Relaxed structures: Pnma PtGe(001) on P-3m1 MgCl2(0001)

5 cells of PtGe(001) on 10 of MgCl2(0001), with [1-20] along [5-4-10]; the film is strained by +4.1% and +1.7% in the plane and −3.2% along its normal. The learned potential PET-MAD placed the film on the substrate, for up to three pairs of terminations. DFT then relaxed up to 6 Å on each side of the interface, with the rest of the substrate held and the rest of the film rigid, and the same atoms of each slab alone.

The interface (80 Cl, 40 Ge, 40 Mg and 40 Pt atoms), relaxed in r2SCAN+rVV10:
200
Lattice="-1.8074 9.3914 0 -10.8443 -6.261 0 0 0 48" pbc="T T F"
Cl -10.848 -2.091 7.192
Cl -7.233 -2.091 7.192
Cl -9.04 1.04 7.192
Cl -5.426 1.04 7.192
Cl -1.811 1.04 7.192
Cl -10.848 4.17 7.192
Cl -7.233 4.17 7.192
Cl -3.618 4.17 7.192
Cl -5.426 7.301 7.192
Cl -1.811 7.301 7.192
Mg -9.043 -3.135 8.57
Mg -5.429 -3.135 8.57
Mg -10.851 -0.005 8.57
Mg -7.236 -0.005 8.57
Mg -3.621 -0.005 8.57
Mg -0.007 -0.005 8.57
Mg -9.043 3.126 8.57
Mg -5.429 3.126 8.57
Mg -1.814 3.126 8.57
Mg -3.621 6.256 8.57
Cl -10.849 -4.178 9.935
Cl -9.042 -1.048 9.935
Cl -5.427 -1.048 9.935
Cl -10.849 2.082 9.935
Cl -7.234 2.082 9.935
Cl -3.62 2.082 9.935
Cl -9.042 5.213 9.935
Cl -5.427 5.213 9.935
Cl -1.812 5.213 9.935
Cl -3.62 8.343 9.935
Cl -9.037 -5.218 13.028
Cl -10.844 -2.087 13.028
Cl -7.23 -2.087 13.028
Cl -3.615 -2.087 13.028
Cl -9.037 1.044 13.028
Cl -5.422 1.044 13.028
Cl -1.807 1.044 13.028
Cl -7.229 4.174 13.028
Cl -3.615 4.174 13.028
Cl -1.807 7.304 13.028
Mg -9.037 -3.131 14.394
Mg -5.422 -3.13 14.394
Mg -10.844 0 14.394
Mg -7.229 0 14.394
Mg -3.615 0 14.394
Mg 0 0 14.394
Mg -9.037 3.131 14.394
Mg -5.422 3.131 14.394
Mg -1.807 3.131 14.394
Mg -3.615 6.261 14.394
Cl -10.844 -4.174 15.76
Cl -7.23 -4.174 15.76
Cl -9.037 -1.043 15.76
Cl -5.422 -1.043 15.76
Cl -1.807 -1.044 15.76
Cl -10.844 2.087 15.76
Cl -7.229 2.087 15.76
Cl -3.615 2.087 15.76
Cl -5.422 5.218 15.76
Cl -1.807 5.218 15.76
Cl -9.037 -5.218 18.873
Cl -10.844 -2.087 18.873
Cl -7.23 -2.087 18.873
Cl -3.615 -2.087 18.873
Cl -9.037 1.044 18.873
Cl -5.422 1.044 18.873
Cl -1.807 1.044 18.873
Cl -7.229 4.174 18.873
Cl -3.615 4.174 18.873
Cl -1.807 7.304 18.873
Mg -9.037 -3.131 20.239
Mg -5.422 -3.13 20.239
Mg -10.844 0 20.239
Mg -7.229 0 20.239
Mg -3.615 0 20.239
Mg 0 0 20.239
Mg -9.037 3.131 20.239
Mg -5.422 3.131 20.239
Mg -1.807 3.131 20.239
Mg -3.615 6.261 20.239
Cl -10.844 -4.174 21.605
Cl -7.23 -4.174 21.605
Cl -9.037 -1.043 21.605
Cl -5.422 -1.043 21.605
Cl -1.807 -1.044 21.605
Cl -10.844 2.087 21.605
Cl -7.229 2.087 21.605
Cl -3.615 2.087 21.605
Cl -5.422 5.218 21.605
Cl -1.807 5.218 21.605
Cl -9.06 -5.203 24.688
Cl -10.866 -2.078 24.7
Cl -7.241 -2.089 24.673
Cl -3.628 -2.069 24.683
Cl -9.059 1.052 24.66
Cl -5.427 1.065 24.673
Cl -1.815 1.068 24.704
Cl -7.241 4.195 24.682
Cl -3.623 4.193 24.694
Cl -1.818 7.323 24.694
Mg -7.234 0.01 26.018
Mg -9.053 3.133 26.034
Mg -9.055 -3.121 26.058
Mg -5.43 -3.111 26.059
Mg -10.857 0.019 26.058
Mg -3.637 0.021 26.056
Mg -0.009 0.02 26.076
Mg -1.819 3.148 26.086
Mg -5.441 3.156 26.057
Mg -3.631 6.275 26.056
Cl -7.243 -4.174 27.419
Cl -9.024 -1.023 27.397
Cl -5.446 -1.028 27.424
Cl -1.829 -1.025 27.418
Cl -10.844 2.101 27.434
Cl -7.259 2.086 27.398
Cl -3.644 2.117 27.429
Cl -5.436 5.242 27.438
Cl -1.823 5.243 27.444
Cl -10.851 -4.157 27.464
Ge -3.486 0.233 30.39
Ge -10.355 -1.323 30.481
Ge -6.041 3.132 30.486
Ge -2.071 7.748 30.47
Ge -7.039 -3.205 30.682
Pt -9.499 -3.653 31.3
Pt -2.011 5.356 31.336
Pt -5.839 0.757 31.365
Pt -9.138 3.694 31.37
Pt -4.405 7.259 31.362
Pt -8.117 -1.123 31.607
Pt -3.459 2.485 31.558
Pt -1.302 0.496 31.671
Pt -10.569 0.885 31.687
Pt -6.757 5.308 31.723
Ge -11.458 3.325 31.793
Ge -4.327 4.828 31.798
Ge -4.99 -1.474 32.149
Ge -8.122 1.445 32.097
Ge -1.051 3.056 32.164
Ge -8.952 -2.645 33.475
Ge -2.197 -0.931 33.49
Ge -11.897 -0.218 33.497
Ge -4.966 1.685 33.465
Ge -7.996 4.138 33.496
Pt -6.304 -2.63 33.995
Pt -12.09 2.393 34.027
Pt -9.22 -0.111 34.062
Pt -2.321 1.679 34.084
Pt -5.24 4.193 34.055
Pt -11.217 -2.348 34.634
Pt -7.271 2.047 34.633
Pt -8.333 -4.761 34.7
Pt -4.385 -0.446 34.676
Pt -3.232 6.445 34.712
Ge -7.047 -0.575 35.248
Ge -9.951 1.974 35.247
Ge -3.062 3.799 35.244
Ge -5.93 6.309 35.235
Ge -10.99 -4.955 35.252
Ge -7.106 -3.5 36.38
Ge -9.998 -0.995 36.38
Ge -3.13 0.883 36.38
Ge -6.022 3.387 36.38
Ge -2.046 7.77 36.38
Pt -9.808 -3.636 36.984
Pt -5.832 0.747 36.984
Pt -8.724 3.251 36.984
Pt -1.856 5.13 36.984
Pt -4.748 7.634 36.984
Pt -7.845 -1.443 37.641
Pt -0.977 0.435 37.641
Pt -10.737 1.061 37.641
Pt -3.869 2.939 37.641
Pt -6.761 5.444 37.641
Ge -5.148 -1.356 38.192
Ge -8.04 1.149 38.192
Ge -1.172 3.027 38.192
Ge -10.931 3.653 38.192
Ge -4.064 5.531 38.192
Ge -9.028 -2.765 39.425
Ge -2.16 -0.887 39.425
Ge -11.92 -0.261 39.425
Ge -5.052 1.618 39.425
Ge -7.944 4.122 39.425
Pt -6.387 -2.693 39.92
Pt -9.279 -0.189 39.92
Pt -2.411 1.69 39.92
Pt -12.171 2.316 39.92
Pt -5.303 4.194 39.92
Pt -11.297 -2.456 40.434
Pt -4.429 -0.577 40.434
Pt -7.321 1.927 40.434
Pt -10.213 4.431 40.434
Pt -3.345 6.31 40.434
Ge -11 -4.933 41.066
Ge -7.024 -0.55 41.066
Ge -9.916 1.954 41.066
Ge -3.048 3.833 41.066
Ge -5.94 6.337 41.066

The strained slab of Pnma PtGe(001) alone (40 Ge and 40 Pt atoms), relaxed in r2SCAN+rVV10:
80
Lattice="-1.8074 9.3914 0 -10.8443 -6.261 0 0 0 24" pbc="T T F"
Ge -7.117 -3.537 6.576
Ge -10.009 -1.033 6.576
Ge -3.141 0.846 6.576
Ge -6.033 3.35 6.576
Ge -2.057 7.733 6.576
Pt -9.929 -3.481 7.47
Pt -3.061 -1.603 7.47
Pt -5.952 0.901 7.47
Pt -8.844 3.406 7.47
Pt -1.976 5.284 7.47
Pt -7.861 -1.52 7.854
Pt -0.993 0.359 7.854
Pt -10.753 0.985 7.854
Pt -3.885 2.863 7.854
Pt -6.777 5.367 7.854
Ge -5.319 -1.353 8.299
Ge -8.211 1.152 8.299
Ge -1.343 3.03 8.299
Ge -11.103 3.656 8.299
Ge -4.234 5.534 8.299
Ge -9.064 -2.749 9.648
Ge -2.196 -0.871 9.648
Ge -11.956 -0.245 9.648
Ge -5.088 1.633 9.648
Ge -7.979 4.138 9.648
Pt -6.355 -2.652 10.179
Pt -9.247 -0.148 10.179
Pt -2.379 1.73 10.179
Pt -12.139 2.357 10.179
Pt -5.271 4.235 10.179
Pt -11.263 -2.333 10.835
Pt -4.395 -0.454 10.835
Pt -7.287 2.05 10.835
Pt -10.178 4.554 10.835
Pt -3.31 6.433 10.835
Ge -11.072 -4.969 11.43
Ge -7.095 -0.586 11.43
Ge -9.987 1.918 11.43
Ge -3.119 3.797 11.43
Ge -6.011 6.301 11.43
Ge -7.142 -3.509 12.544
Ge -10.034 -1.004 12.544
Ge -3.166 0.874 12.544
Ge -6.058 3.378 12.544
Ge -2.082 7.761 12.544
Pt -9.844 -3.645 13.148
Pt -5.868 0.738 13.148
Pt -8.76 3.242 13.148
Pt -1.892 5.12 13.148
Pt -4.784 7.625 13.148
Pt -7.881 -1.453 13.805
Pt -1.013 0.426 13.805
Pt -10.773 1.052 13.805
Pt -3.905 2.93 13.805
Pt -6.797 5.435 13.805
Ge -5.184 -1.365 14.355
Ge -8.076 1.139 14.355
Ge -1.208 3.018 14.355
Ge -10.968 3.644 14.355
Ge -4.1 5.522 14.355
Ge -9.064 -2.774 15.588
Ge -2.196 -0.896 15.588
Ge -11.956 -0.27 15.588
Ge -5.088 1.608 15.588
Ge -7.98 4.113 15.588
Pt -6.423 -2.702 16.084
Pt -9.315 -0.198 16.084
Pt -2.447 1.68 16.084
Pt -12.207 2.306 16.084
Pt -5.339 4.185 16.084
Pt -11.333 -2.465 16.597
Pt -4.465 -0.587 16.597
Pt -7.357 1.918 16.597
Pt -10.249 4.422 16.597
Pt -3.381 6.301 16.597
Ge -11.037 -4.942 17.23
Ge -7.06 -0.559 17.23
Ge -9.952 1.945 17.23
Ge -3.084 3.823 17.23
Ge -5.976 6.328 17.23
